Relaxed surfaces of Ge2SeS (Pmc21)

Miller indices refer to the conventional cell with roughly a = 3.7 Å, b = 4.6 Å, c = 11.0 Å. A slab's termination, or an adsorbate's site, needn't be the most stable one. Unless it was free, the lattice is the bulk crystal's, which may come from another functional.

A (001) slab (4 Ge, 2 S and 2 Se atoms), relaxed in r2SCAN+rVV10 with the first 4 atoms held:
8
Lattice="3.6955 0 0 0 4.5332 0 0 0 21.9928" pbc="T T F"
S 1.848 1.077 9.305
Ge 0 4.044 9.643
Ge 1.848 2.914 12.35
Se 0 1.194 12.562
Ge 1.848 1.619 6.972
Se 0 3.346 7.174
S 1.848 3.474 14.703
Ge 0 0.515 15.008

A (010) slab (12 Ge, 6 S and 6 Se atoms), relaxed in r2SCAN+rVV10:
24
Lattice="3.6955 0 0 0 10.8006 0 0 0 28.4782" pbc="T T F"
Ge 0 4.743 7.523
Se 0 2.459 8.625
S 1.848 5.565 8.893
Ge 1.848 7.995 9.023
Ge 1.848 2.799 10.355
Se 0 7.952 10.747
S 1.848 0.441 10.875
Ge 0 5.431 11.51
Ge 0 0.102 12.44
S 1.848 5.812 13.058
Se 0 2.567 13.197
Ge 1.848 8.169 13.566
Ge 1.848 2.769 14.912
Se 0 7.967 15.281
S 1.848 0.412 15.421
Ge 0 5.502 16.038
Ge 0 0.031 16.969
S 1.848 5.841 17.603
Se 0 2.551 17.731
Ge 1.848 8.199 18.123
Ge 1.848 2.594 19.455
S 1.848 0.165 19.585
Se 0 7.859 19.853
Ge 0 10.143 20.956

A (001) slab (8 Ge, 4 S and 4 Se atoms), relaxed in r2SCAN+rVV10 with the first 8 atoms held:
16
Lattice="3.6955 0 0 0 4.5332 0 0 0 32.7933" pbc="T T F"
Ge 1.848 2.914 12.35
Se 0 1.194 12.562
S 1.848 3.457 14.705
Ge 0 0.489 15.043
Ge 1.848 1.619 17.751
Se 0 3.339 17.962
S 1.848 1.077 20.106
Ge 0 4.044 20.443
Ge 1.848 1.588 7.008
Se 0 3.322 7.161
S 1.848 1.059 9.348
Ge 0 4.008 9.627
Ge 1.848 2.954 23.132
Se 0 1.221 23.34
S 1.848 3.508 25.486
Ge 0 0.551 25.788
